Relaxed structures: Fm-3m ScSb(100) on P4/nmm ThOSe(001)

5 cells of ScSb(100) on 5 of ThOSe(001), with [03-1] along [120]; the film is strained by −2.9% and −2.9% in the plane and +1.2% along its normal. The learned potential PET-MAD placed the film on the substrate, for up to three pairs of terminations. DFT then relaxed up to 6 Å on each side of the interface, with the rest of the substrate held and the rest of the film rigid, and the same atoms of each slab alone.

The interface (40 O, 20 Sb, 20 Sc, 40 Se and 40 Th atoms), relaxed in r2SCAN+rVV10:
160
Lattice="4.0301 8.0601 0 -8.0601 4.0301 0 0 0 51.84" pbc="T T F"
Se -6.048 4.033 6.654
Se -2.018 4.033 6.654
Se 2.012 4.033 6.654
Se -2.018 8.063 6.654
Se 2.012 8.063 6.654
Th 0 2.014 7.938
Th -4.03 6.044 7.938
Th 0 6.044 7.938
Th -4.03 10.074 7.938
Th 0 10.074 7.938
O -2.012 2.016 9.233
O -8.057 4.029 9.232
O -4.027 4.029 9.232
O 0.004 4.029 9.232
O -6.042 6.046 9.233
O -2.012 6.046 9.233
O 2.018 6.046 9.233
O -4.027 8.059 9.232
O 0.003 8.059 9.232
O -2.012 10.076 9.233
Th -6.045 4.032 10.555
Th -2.015 4.032 10.555
Th 2.015 4.032 10.555
Th -2.015 8.062 10.555
Th 2.015 8.062 10.555
Se -4.03 2.015 11.762
Se 0 2.015 11.762
Se -4.03 6.045 11.762
Se 0 6.045 11.762
Se -4.03 10.075 11.762
Se -6.045 4.03 13.704
Se -2.015 4.03 13.704
Se 2.015 4.03 13.704
Se -2.015 8.06 13.704
Se 2.015 8.06 13.704
Th -4.03 2.015 14.928
Th 0 2.015 14.928
Th -4.03 6.045 14.928
Th 0 6.045 14.928
Th -4.03 10.075 14.928
O 0 0 16.254
O -2.015 2.015 16.254
O -4.03 4.03 16.254
O 0 4.03 16.254
O -6.045 6.045 16.254
O -2.015 6.045 16.254
O 2.015 6.045 16.254
O -4.03 8.06 16.254
O 0 8.06 16.254
O -2.015 10.075 16.254
Th -6.045 4.03 17.58
Th -2.015 4.03 17.58
Th 2.015 4.03 17.58
Th -2.015 8.06 17.58
Th 2.015 8.06 17.58
Se -4.03 2.015 18.804
Se 0 2.015 18.804
Se -4.03 6.045 18.804
Se 0 6.045 18.804
Se -4.03 10.075 18.804
Se -6.045 4.03 20.746
Se -2.015 4.03 20.746
Se 2.015 4.03 20.746
Se -2.015 8.06 20.746
Se 2.015 8.06 20.746
Th -4.03 2.015 21.97
Th 0 2.015 21.97
Th -4.03 6.045 21.97
Th 0 6.045 21.97
Th -4.03 10.075 21.97
O 0 0 23.296
O -2.015 2.015 23.296
O -4.03 4.03 23.296
O 0 4.03 23.296
O -6.045 6.045 23.296
O -2.015 6.045 23.296
O 2.015 6.045 23.296
O -4.03 8.06 23.296
O 0 8.06 23.296
O -2.015 10.075 23.296
Th -6.045 4.03 24.622
Th -2.015 4.03 24.622
Th 2.015 4.03 24.622
Th -2.015 8.06 24.622
Th 2.015 8.06 24.622
Se -4.03 2.015 25.846
Se 0 2.015 25.846
Se -4.03 6.045 25.846
Se 0 6.045 25.846
Se -4.03 10.075 25.846
Se -6.045 4.03 27.788
Se -2.015 4.03 27.788
Se 2.015 4.03 27.788
Se -2.015 8.06 27.788
Se 2.015 8.06 27.788
Th -4.03 2.021 29.003
Th 0 2.015 28.996
Th -4.03 6.04 29.003
Th -0.005 6.048 28.984
Th -4.026 10.072 28.984
O -1.996 2.006 30.297
O -4.03 4.029 30.272
O 0.007 4.063 30.335
O -6.064 6.053 30.296
O -2.003 6.054 30.309
O 0.014 8.046 30.326
O -4.044 8.075 30.326
O -2.028 10.066 30.31
O -4.037 12.057 30.337
O 2.015 6.045 30.379
Th -6.041 4.02 31.634
Th -2.019 4.041 31.634
Th -6.046 8.046 31.612
Th -2.015 8.06 31.632
Th 2.015 8.075 31.611
Se -3.994 2.064 32.833
Se -4.066 5.995 32.831
Se 0.002 2.017 32.881
Se -0.096 6.107 33.018
Se -3.937 10.011 33.02
Sb -1.249 3.608 36.034
Sb -6.846 4.44 36.036
Sb 1.998 6.039 36.1
Sb -3.648 6.863 36.137
Sb -0.417 9.244 36.135
Sc -0.812 6.428 36.157
Sc -3.252 9.68 36.154
Sc -4.047 4.024 36.332
Sc 1.59 3.219 36.386
Sc 2.405 8.858 36.389
Sc -1.233 3.635 39.074
Sc -6.862 4.41 39.074
Sc 1.998 6.038 39.092
Sc -3.631 6.854 39.105
Sc -0.435 9.252 39.104
Sb 1.59 3.213 39.224
Sb -4.047 4.023 39.207
Sb -0.821 6.436 39.153
Sb 2.405 8.862 39.225
Sb -3.243 9.669 39.152
Sb -1.226 3.619 42.056
Sb -6.868 4.425 42.056
Sb 1.998 6.037 42.056
Sb -3.644 6.843 42.056
Sb -0.42 9.261 42.056
Sc 1.595 3.216 42.161
Sc -4.047 4.022 42.161
Sc -0.823 6.44 42.161
Sc 2.401 8.858 42.161
Sc -3.241 9.664 42.161
Sc -1.227 3.624 44.904
Sc -6.869 4.43 44.904
Sc 1.997 6.043 44.904
Sc -3.645 6.848 44.904
Sc -0.421 9.267 44.904
Sb 1.596 3.219 45.269
Sb -4.047 4.025 45.269
Sb -0.823 6.443 45.269
Sb 2.401 8.861 45.269
Sb -3.241 9.667 45.269

The strained slab of Fm-3m ScSb(100) alone (20 Sb and 20 Sc atoms), relaxed in r2SCAN+rVV10:
40
Lattice="4.0301 8.0601 0 -8.0601 4.0301 0 0 0 22.4" pbc="T T F"
Sb -1.22 3.618 6.607
Sb -6.862 4.424 6.607
Sb 2.004 6.035 6.607
Sb -3.638 6.841 6.608
Sb -0.414 9.259 6.607
Sc 1.601 3.215 6.917
Sc -4.041 4.02 6.916
Sc -0.817 6.439 6.916
Sc 2.407 8.857 6.916
Sc -3.235 9.663 6.916
Sc -1.222 3.615 9.642
Sc -6.864 4.421 9.642
Sc 2.002 6.033 9.642
Sc -3.64 6.839 9.642
Sc -0.415 9.257 9.642
Sb 1.6 3.212 9.789
Sb -4.043 4.018 9.789
Sb -0.819 6.436 9.789
Sb 2.405 8.854 9.789
Sb -3.237 9.66 9.789
Sb -1.223 3.61 12.633
Sb -6.865 4.416 12.633
Sb 2.001 6.028 12.633
Sb -3.641 6.834 12.633
Sb -0.417 9.252 12.633
Sc 1.598 3.206 12.739
Sc -4.044 4.012 12.739
Sc -0.82 6.43 12.739
Sc 2.404 8.848 12.739
Sc -3.238 9.654 12.739
Sc -1.224 3.615 15.481
Sc -6.866 4.421 15.481
Sc 2 6.033 15.481
Sc -3.642 6.839 15.481
Sc -0.418 9.257 15.481
Sb 1.599 3.21 15.846
Sb -4.044 4.016 15.846
Sb -0.82 6.434 15.846
Sb 2.405 8.852 15.846
Sb -3.238 9.658 15.846
